Relaxed structures: Fm-3m NaBr(110) on Pnma LaScO3(001)

2 cells of NaBr(110) on 1 of LaScO3(001), with [001] along [100]; the film is strained by −1.8% and −3.0% in the plane and +2.1% along its normal. The learned potential PET-MAD placed the film on the substrate, for up to three pairs of terminations. DFT then relaxed up to 6 Å on each side of the interface, with the rest of the substrate held and the rest of the film rigid, and the same atoms of each slab alone.

The interface (18 Br, 14 La, 18 Na, 42 O and 14 Sc atoms), relaxed in r2SCAN+rVV10:
106
Lattice="5.7861 0 0 0 8.0829 0 0 0 51.2" pbc="T T F"
O 2.027 0.126 6.763
O 2.025 3.919 6.759
O 0.11 6.065 7.203
La 2.761 6.067 7.502
La 3.05 2.028 7.575
Sc 0.2 4.091 7.659
Sc 0.201 8.038 7.661
O 5.535 2.023 7.802
O 4.121 4.442 8.768
O 4.125 7.679 8.771
O 1.122 4.363 9.395
O 1.125 7.756 9.391
O 2.673 2.022 9.872
La 5.508 6.062 10.345
Sc 2.917 4.045 10.431
Sc 2.918 8.081 10.431
La 0.252 2.023 10.495
O 3.098 6.063 10.991
O 4.594 0.462 11.605
O 4.593 3.58 11.605
O 1.713 0.427 12.105
O 1.713 3.614 12.105
O 0.188 6.062 12.698
La 3.147 2.021 13.2
Sc 0 0 13.262
Sc 0 4.041 13.262
La 2.639 6.062 13.324
O 5.598 2.021 13.826
O 4.073 4.469 14.419
O 4.073 7.655 14.419
O 1.18 4.469 14.942
O 1.18 7.655 14.942
O 2.705 2.021 15.534
La 5.532 6.062 16.036
Sc 2.893 0 16.098
Sc 2.893 4.041 16.098
La 0.254 2.021 16.16
O 3.081 6.062 16.662
O 4.606 0.427 17.255
O 4.606 3.614 17.255
O 1.713 0.427 17.778
O 1.713 3.614 17.778
O 0.188 6.062 18.37
Sc 0 0 18.934
La 3.147 2.021 18.872
Sc 0 4.041 18.934
La 2.639 6.062 18.997
O 5.598 2.021 19.499
O 4.073 4.469 20.091
O 4.073 7.655 20.091
O 1.196 4.465 20.6
O 1.196 7.659 20.6
O 2.729 2.021 21.258
La 5.541 6.062 21.719
Sc 2.89 4.046 21.762
Sc 2.89 8.079 21.762
La 0.268 2.021 21.864
O 3.066 6.062 22.313
O 4.697 0.27 22.79
O 4.697 3.771 22.79
O 1.734 0.381 23.488
O 1.734 3.66 23.488
O 0.251 6.062 24.22
Sc 5.663 0.022 24.541
Sc 5.663 4.019 24.541
La 3.092 2.021 24.636
La 2.715 6.062 24.609
O 5.539 2.021 24.811
O 3.878 4.23 25.487
O 3.878 7.894 25.487
Br 1.173 4.077 27.333
Br 1.173 8.044 27.333
Na 4.101 4.106 27.647
Na 4.101 8.015 27.647
Na 1.147 2.019 29.451
Na 1.163 6.061 29.505
Br 4.04 2.019 29.589
Br 4.053 6.061 29.679
Br 1.155 0.009 31.664
Na 4.048 0.015 31.738
Br 1.155 4.029 31.664
Na 4.048 4.023 31.738
Na 1.155 2.019 33.826
Br 4.048 2.019 33.826
Na 1.155 6.06 33.826
Br 4.048 6.06 33.826
Br 1.155 4.04 35.951
Na 4.048 4.04 35.951
Br 1.155 8.081 35.951
Na 4.048 8.081 35.951
Na 1.155 2.019 38.077
Br 4.048 2.019 38.077
Na 1.155 6.06 38.077
Br 4.048 6.06 38.077
Na 4.045 -0.001 40.166
Br 1.154 4.039 40.22
Na 4.045 4.041 40.166
Br 1.154 8.08 40.22
Br 4.049 2.019 42.282
Br 4.049 6.061 42.282
Na 1.158 2.023 42.413
Na 1.158 6.064 42.413
Na 4.048 4.04 44.272
Na 4.048 8.082 44.272
Br 1.157 4.039 44.512
Br 1.157 8.08 44.512

The strained slab of Fm-3m NaBr(110) alone (18 Br and 18 Na atoms), relaxed in r2SCAN+rVV10:
36
Lattice="5.7861 0 0 0 8.0829 0 0 0 30.24" pbc="T T F"
Br 1.154 4.036 6.562
Br 1.153 8.078 6.562
Na 4.044 4.04 6.793
Na 4.042 8.081 6.793
Na 1.155 2.018 8.646
Na 1.153 6.06 8.649
Br 4.046 2.019 8.787
Br 4.045 6.06 8.787
Br 1.153 4.038 10.852
Na 4.045 4.04 10.903
Br 1.155 8.079 10.853
Na 4.048 8.081 10.904
Na 1.155 2.018 12.992
Br 4.048 2.018 12.992
Na 1.155 6.059 12.992
Br 4.048 6.059 12.992
Br 1.155 4.038 15.117
Na 4.048 4.038 15.117
Br 1.155 8.08 15.117
Na 4.048 8.08 15.117
Na 1.155 2.018 17.243
Br 4.048 2.018 17.243
Na 1.155 6.059 17.243
Br 4.048 6.059 17.243
Na 4.045 4.04 19.332
Na 4.045 8.081 19.332
Br 1.154 4.038 19.386
Br 1.154 8.079 19.386
Br 4.049 2.018 21.448
Br 4.049 6.059 21.448
Na 1.158 2.022 21.579
Na 1.158 6.063 21.579
Na 4.048 4.039 23.438
Na 4.048 8.08 23.438
Br 1.157 4.038 23.678
Br 1.157 8.079 23.678

The interface (18 Br, 14 La, 18 Na, 42 O and 14 Sc atoms), relaxed in r2SCAN+rVV10:
106
Lattice="5.7861 0 0 0 8.0829 0 0 0 51.2" pbc="T T F"
O 3.635 0.083 6.632
O 1.977 3.937 6.7
O 0.246 6.12 7.143
La 2.69 6.165 7.543
La 3.037 2.162 7.591
Sc 0.191 4.121 7.618
Sc 5.449 8.001 7.59
O 5.593 2.027 7.872
O 4.074 4.418 8.666
O 4.284 7.495 9.075
O 1.315 7.734 9.116
O 1.11 4.314 9.374
O 2.726 2.021 9.902
Sc 2.928 4.052 10.439
La 5.61 6.052 10.377
La 0.249 2.026 10.455
Sc 2.899 8.072 10.461
O 3.047 6.041 11.022
O 4.588 0.496 11.65
O 4.627 3.619 11.57
O 1.713 0.427 12.112
O 1.713 3.614 12.112
O 0.188 6.062 12.705
La 3.147 2.021 13.207
Sc 0 0 13.269
Sc 0 4.041 13.269
La 2.639 6.062 13.331
O 5.598 2.021 13.833
O 4.073 4.469 14.426
O 4.073 7.655 14.426
O 1.18 4.469 14.949
O 1.18 7.655 14.949
O 2.705 2.021 15.541
La 5.532 6.062 16.043
Sc 2.893 0 16.105
Sc 2.893 4.041 16.105
La 0.254 2.021 16.168
O 3.081 6.062 16.669
O 4.606 0.427 17.262
O 4.606 3.614 17.262
O 1.713 0.427 17.785
O 1.713 3.614 17.785
O 0.188 6.062 18.377
Sc 0 0 18.942
La 3.147 2.021 18.879
Sc 0 4.041 18.942
La 2.639 6.062 19.004
O 5.598 2.021 19.506
O 4.073 4.469 20.098
O 4.073 7.655 20.098
O 1.15 4.445 20.645
O 1.192 7.603 20.56
O 2.793 2.037 21.247
Sc 2.867 4.04 21.747
Sc 2.875 8.082 21.73
La 5.553 6.073 21.788
La 0.157 2.041 21.879
O 3.011 6.059 22.266
O 4.646 3.8 22.882
O 4.469 0.268 23.099
O 1.491 0.531 23.147
O 1.702 3.692 23.524
O 0.207 6.071 24.297
La 3.113 1.94 24.517
La 2.754 5.927 24.553
Sc 0.315 0.074 24.684
Sc 5.638 3.989 24.663
O 5.536 1.983 24.906
O 3.796 4.157 25.549
O 2.241 8.03 25.576
Br 0.777 4.092 27.444
Br 5.433 7.918 27.571
Na 3.647 4.053 27.744
Na 2.562 7.99 27.762
Na 0.194 1.959 29.582
Br 3.084 1.985 29.717
Na 0.199 5.998 29.692
Br 3.083 5.999 29.809
Br 0.161 3.964 31.794
Br 0.227 8.043 31.804
Na 3.049 3.971 31.864
Na 3.126 8.045 31.853
Na 0.195 1.964 33.958
Br 3.088 1.964 33.958
Na 0.195 6.006 33.958
Br 3.088 6.006 33.958
Br 0.195 3.985 36.084
Na 3.088 3.985 36.084
Br 0.195 8.026 36.084
Na 3.088 8.026 36.084
Na 0.195 1.964 38.209
Br 3.088 1.964 38.209
Na 0.195 6.006 38.209
Br 3.088 6.006 38.209
Na 3.084 3.986 40.298
Na 3.084 8.027 40.298
Br 0.194 3.984 40.352
Br 0.194 8.026 40.352
Br 3.089 1.964 42.414
Br 3.089 6.006 42.414
Na 0.198 1.968 42.545
Na 0.198 6.01 42.545
Na 3.088 3.985 44.404
Na 3.088 8.027 44.404
Br 0.196 3.984 44.644
Br 0.196 8.025 44.644
